Relaxed structures: Pm-3m ScRh3(100) on Cmcm SnSe(010)

5 cells of ScRh3(100) on 4 of SnSe(010), with [02-1] along [001]; the film is strained by −2.2% and −2.8% in the plane and +2.9% along its normal. The learned potential PET-MAD placed the film on the substrate, for up to three pairs of terminations. DFT then relaxed up to 6 Å on each side of the interface, with the rest of the substrate held and the rest of the film rigid, and the same atoms of each slab alone.

The interface (45 Rh, 15 Sc, 32 Se and 32 Sn atoms), relaxed in r2SCAN+rVV10:
124
Lattice="8.4568 0 0 0 8.5105 0 0 0 46.08" pbc="T T F"
Sn 0.921 4.089 6.686
Sn 5.149 4.089 6.686
Sn 0.921 8.344 6.686
Sn 5.149 8.344 6.686
Se 3.192 2.057 6.932
Se 7.42 2.057 6.932
Se 3.192 6.312 6.932
Se 7.42 6.312 6.932
Se 1.073 4.179 9.386
Se 5.301 4.179 9.386
Se 1.073 8.434 9.386
Se 5.301 8.434 9.386
Sn 3.019 1.94 9.634
Sn 7.248 1.94 9.634
Sn 3.019 6.195 9.634
Sn 7.248 6.195 9.634
Sn 1.057 2.128 12.622
Sn 5.285 2.128 12.622
Sn 1.057 6.383 12.622
Sn 5.285 6.383 12.622
Se 3.171 0 12.869
Se 7.4 0 12.869
Se 3.171 4.255 12.869
Se 7.4 4.255 12.869
Se 1.057 2.128 15.328
Se 5.285 2.128 15.328
Se 1.057 6.383 15.328
Se 5.285 6.383 15.328
Sn 3.171 0 15.575
Sn 7.4 0 15.575
Sn 3.171 4.255 15.575
Sn 7.4 4.255 15.575
Sn 1.057 0 18.491
Sn 5.285 0 18.491
Sn 1.057 4.255 18.491
Sn 5.285 4.255 18.491
Se 3.171 2.128 18.737
Se 7.4 2.128 18.737
Se 3.171 6.383 18.737
Se 7.4 6.383 18.737
Se 1.057 0 21.197
Se 5.285 0 21.197
Se 1.057 4.255 21.197
Se 5.285 4.255 21.197
Sn 3.171 2.128 21.443
Sn 7.4 2.128 21.443
Sn 3.171 6.383 21.443
Sn 7.4 6.383 21.443
Sn 1.307 6.064 24.247
Sn 5.729 6.22 24.16
Sn 1.48 1.918 24.325
Sn 5.648 1.845 24.408
Se 3.239 4.058 24.559
Se 7.628 4.4 24.766
Se 7.421 8.269 24.774
Se 3.54 0.148 24.933
Se 1.685 6.478 26.93
Se 0.863 2.088 27.049
Se 5.848 2.369 27.218
Sn 3.453 3.646 27.225
Sn 8.04 8.05 27.445
Sn 3.426 0.24 27.62
Sn 7.906 4.607 27.619
Se 5.088 5.936 27.871
Rh 2.449 2.17 29.094
Rh 6.897 6.568 29.331
Rh 5.126 1.379 29.383
Rh 5.991 3.982 29.395
Rh 3.443 4.807 29.529
Rh 1.037 5.656 29.469
Rh 4.267 7.377 29.611
Rh 1.689 8.181 29.624
Rh 7.621 0.656 29.686
Rh 0.07 3.046 29.655
Sc 4.255 3.072 31.356
Sc 7.68 4.845 31.427
Rh 3.463 0.575 31.477
Rh 6.808 2.302 31.549
Rh 1.758 3.981 31.493
Rh 5.155 5.624 31.465
Sc 2.612 6.529 31.546
Rh 0.045 7.359 31.512
Sc 5.972 8.201 31.506
Sc 0.956 1.401 31.568
Rh 7.657 0.551 33.491
Rh 5.13 1.431 33.467
Rh 2.616 2.266 33.493
Rh 0.053 3.116 33.484
Rh 5.963 3.971 33.468
Rh 3.459 4.806 33.465
Rh 0.908 5.656 33.466
Rh 6.83 6.498 33.477
Rh 4.295 7.372 33.485
Rh 1.749 8.214 33.51
Rh 3.44 0.558 35.484
Sc 0.903 1.41 35.466
Rh 6.823 2.26 35.484
Sc 4.286 3.112 35.466
Rh 1.749 3.962 35.484
Sc 7.669 4.814 35.466
Rh 5.131 5.664 35.484
Sc 2.595 6.516 35.466
Rh 0.057 7.366 35.484
Sc 5.978 8.219 35.466
Rh 7.672 0.557 37.462
Rh 5.134 1.408 37.462
Rh 2.598 2.259 37.462
Rh 0.06 3.11 37.462
Rh 5.98 3.961 37.462
Rh 3.442 4.812 37.462
Rh 0.906 5.663 37.462
Rh 6.825 6.514 37.462
Rh 4.289 7.365 37.462
Rh 1.751 8.217 37.462
Rh 3.446 0.558 39.417
Sc 0.909 1.408 39.444
Rh 6.828 2.26 39.417
Sc 4.292 3.11 39.444
Rh 1.754 3.962 39.417
Sc 7.674 4.812 39.444
Rh 5.137 5.664 39.417
Sc 2.6 6.514 39.444
Rh 0.063 7.366 39.417
Sc 5.983 8.216 39.444

The strained slab of Pm-3m ScRh3(100) alone (45 Rh and 15 Sc atoms), relaxed in r2SCAN+rVV10:
60
Lattice="8.4568 0 0 0 8.5105 0 0 0 23.04" pbc="T T F"
Rh 7.693 0.545 6.573
Rh 5.156 1.397 6.573
Rh 2.619 2.247 6.573
Rh 0.082 3.099 6.573
Rh 6.002 3.949 6.573
Rh 3.465 4.801 6.573
Rh 0.928 5.651 6.573
Rh 6.847 6.503 6.573
Rh 4.31 7.353 6.573
Rh 1.773 8.205 6.573
Rh 3.465 0.545 8.541
Sc 0.928 1.397 8.498
Rh 6.848 2.248 8.541
Sc 4.31 3.099 8.498
Rh 1.773 3.95 8.541
Sc 7.693 4.801 8.498
Rh 5.156 5.652 8.541
Sc 2.619 6.503 8.498
Rh 0.082 7.354 8.541
Sc 6.002 8.205 8.498
Rh 7.693 0.545 10.489
Rh 5.156 1.397 10.489
Rh 2.619 2.248 10.489
Rh 0.082 3.099 10.489
Rh 6.002 3.95 10.489
Rh 3.465 4.801 10.489
Rh 0.928 5.652 10.489
Rh 6.847 6.503 10.489
Rh 4.31 7.354 10.489
Rh 1.773 8.205 10.489
Rh 3.464 0.545 12.49
Sc 0.927 1.398 12.472
Rh 6.847 2.247 12.49
Sc 4.31 3.1 12.472
Rh 1.772 3.949 12.49
Sc 7.692 4.802 12.472
Rh 5.155 5.652 12.49
Sc 2.618 6.504 12.472
Rh 0.081 7.354 12.49
Sc 6.001 8.206 12.472
Rh 7.695 0.544 14.467
Rh 5.157 1.396 14.468
Rh 2.621 2.247 14.467
Rh 0.083 3.098 14.468
Rh 6.004 3.949 14.467
Rh 3.466 4.8 14.468
Rh 0.93 5.651 14.467
Rh 6.849 6.502 14.468
Rh 4.313 7.353 14.467
Rh 1.775 8.204 14.468
Rh 3.469 0.545 16.423
Rh 6.852 2.247 16.423
Rh 1.778 3.95 16.423
Rh 5.161 5.652 16.423
Rh 0.087 7.354 16.423
Sc 0.933 1.395 16.45
Sc 4.315 3.097 16.45
Sc 7.698 4.8 16.45
Sc 2.624 6.502 16.45
Sc 6.007 8.204 16.45

The interface (45 Rh, 15 Sc, 32 Se and 32 Sn atoms), relaxed in r2SCAN+rVV10:
124
Lattice="8.4568 0 0 0 8.5105 0 0 0 46.08" pbc="T T F"
Sn 0.921 4.089 6.605
Sn 5.149 4.089 6.605
Sn 0.921 8.344 6.605
Sn 5.149 8.344 6.605
Se 3.192 2.057 6.851
Se 7.42 2.057 6.851
Se 3.192 6.312 6.851
Se 7.42 6.312 6.851
Se 1.073 4.179 9.306
Se 5.301 4.179 9.306
Se 1.073 8.434 9.306
Se 5.301 8.434 9.306
Sn 3.019 1.94 9.554
Sn 7.248 1.94 9.554
Sn 3.019 6.195 9.554
Sn 7.248 6.195 9.554
Sn 1.057 2.128 12.542
Sn 5.285 2.128 12.542
Sn 1.057 6.383 12.542
Sn 5.285 6.383 12.542
Se 3.171 0 12.788
Se 7.4 0 12.788
Se 3.171 4.255 12.788
Se 7.4 4.255 12.788
Se 1.057 2.128 15.248
Se 5.285 2.128 15.248
Se 1.057 6.383 15.248
Se 5.285 6.383 15.248
Sn 3.171 0 15.494
Sn 7.4 0 15.494
Sn 3.171 4.255 15.494
Sn 7.4 4.255 15.494
Sn 1.057 0 18.411
Sn 5.285 0 18.411
Sn 1.057 4.255 18.411
Sn 5.285 4.255 18.411
Se 3.171 2.128 18.657
Se 7.4 2.128 18.657
Se 3.171 6.383 18.657
Se 7.4 6.383 18.657
Se 1.057 0 21.117
Se 5.285 0 21.117
Se 1.057 4.255 21.117
Se 5.285 4.255 21.117
Sn 3.171 2.128 21.363
Sn 7.4 2.128 21.363
Sn 3.171 6.383 21.363
Sn 7.4 6.383 21.363
Sn 1.524 2.183 24.22
Sn 5.694 2.184 24.239
Sn 1.541 6.393 24.232
Sn 5.7 6.374 24.239
Se 7.568 0.019 24.33
Se 3.354 4.271 24.616
Se 3.357 0.045 24.748
Se 7.573 4.292 24.747
Sn 7.779 8.499 26.962
Se 1.201 2.06 27.116
Se 1.178 6.415 27.11
Se 5.415 6.426 27.143
Se 5.513 2.184 27.153
Sn 3.494 4.272 27.335
Sn 3.353 0.018 27.437
Sn 7.568 4.259 27.439
Rh 4.915 0.932 29.418
Rh 8.42 2.659 29.434
Rh 6.664 5.906 29.399
Rh 1.671 7.675 29.403
Sc 2.417 1.81 29.699
Sc 5.788 3.396 29.735
Sc 0.855 5.195 29.702
Sc 4.196 6.767 29.726
Sc 7.486 0.034 29.811
Rh 3.308 4.282 29.813
Rh 3.302 0.037 31.555
Rh 0.774 0.887 31.567
Rh 6.681 1.743 31.588
Rh 7.545 4.294 31.562
Rh 8.382 6.835 31.568
Rh 5.828 7.682 31.589
Rh 4.144 2.548 31.668
Rh 1.579 3.442 31.664
Rh 5.036 5.136 31.664
Rh 2.461 6.029 31.661
Sc 7.536 0.032 33.587
Rh 5.005 0.879 33.612
Sc 2.454 1.717 33.615
Rh 8.374 2.574 33.611
Sc 5.86 3.438 33.618
Rh 3.303 4.288 33.63
Sc 0.75 5.145 33.616
Rh 6.695 6.001 33.611
Sc 4.151 6.859 33.619
Rh 1.603 7.701 33.608
Rh 3.305 0.035 35.607
Rh 0.768 0.885 35.605
Rh 6.688 1.737 35.607
Rh 4.151 2.587 35.605
Rh 1.613 3.439 35.607
Rh 7.533 4.289 35.605
Rh 4.996 5.141 35.607
Rh 2.459 5.991 35.605
Rh 8.379 6.843 35.607
Rh 5.842 7.693 35.605
Sc 7.534 0.037 37.57
Rh 4.996 0.886 37.593
Sc 2.46 1.739 37.57
Rh 8.378 2.589 37.593
Sc 5.843 3.441 37.57
Rh 3.304 4.291 37.593
Sc 0.769 5.144 37.57
Rh 6.687 5.993 37.593
Sc 4.152 6.846 37.57
Rh 1.613 7.695 37.593
Rh 3.306 0.033 39.496
Rh 0.771 0.88 39.494
Rh 6.688 1.735 39.496
Rh 4.154 2.582 39.494
Rh 1.614 3.437 39.496
Rh 7.536 4.285 39.494
Rh 4.997 5.139 39.496
Rh 2.462 5.987 39.494
Rh 8.38 6.842 39.496
Rh 5.845 7.689 39.494

The strained slab of Pm-3m ScRh3(100) alone (45 Rh and 15 Sc atoms), relaxed in r2SCAN+rVV10:
60
Lattice="8.4568 0 0 0 8.5105 0 0 0 23.04" pbc="T T F"
Sc 7.542 0.038 6.514
Sc 2.468 1.74 6.513
Sc 5.851 3.442 6.513
Sc 0.777 5.144 6.513
Sc 4.16 6.846 6.513
Rh 5.005 0.889 6.666
Rh 8.388 2.591 6.666
Rh 3.314 4.293 6.666
Rh 6.697 5.995 6.666
Rh 1.623 7.697 6.666
Rh 3.314 0.037 8.578
Rh 0.777 0.889 8.578
Rh 6.697 1.74 8.578
Rh 4.16 2.59 8.578
Rh 1.623 3.442 8.578
Rh 7.543 4.293 8.578
Rh 5.006 5.144 8.578
Rh 2.469 5.995 8.578
Rh 8.388 6.846 8.578
Rh 5.851 7.697 8.578
Sc 7.542 0.038 10.555
Rh 5.005 0.888 10.593
Sc 2.468 1.74 10.555
Rh 8.388 2.59 10.593
Sc 5.851 3.442 10.555
Rh 3.314 4.293 10.593
Sc 0.777 5.144 10.555
Rh 6.697 5.995 10.593
Sc 4.16 6.846 10.555
Rh 1.623 7.697 10.593
Rh 3.314 0.038 12.562
Rh 0.777 0.888 12.561
Rh 6.696 1.74 12.562
Rh 4.159 2.59 12.561
Rh 1.622 3.443 12.562
Rh 7.542 4.293 12.561
Rh 5.005 5.145 12.562
Rh 2.468 5.995 12.561
Rh 8.388 6.847 12.562
Rh 5.851 7.697 12.561
Sc 7.543 0.041 14.526
Rh 5.004 0.89 14.549
Sc 2.469 1.743 14.526
Rh 8.387 2.592 14.549
Sc 5.852 3.445 14.526
Rh 3.313 4.294 14.549
Sc 0.778 5.147 14.526
Rh 6.696 5.997 14.549
Sc 4.16 6.849 14.526
Rh 1.622 7.699 14.549
Rh 0.78 0.884 16.449
Rh 4.162 2.586 16.449
Rh 7.545 4.288 16.449
Rh 2.471 5.99 16.449
Rh 5.854 7.692 16.449
Rh 3.315 0.037 16.452
Rh 6.697 1.739 16.452
Rh 1.623 3.441 16.452
Rh 5.006 5.143 16.452
Rh 8.389 6.845 16.452
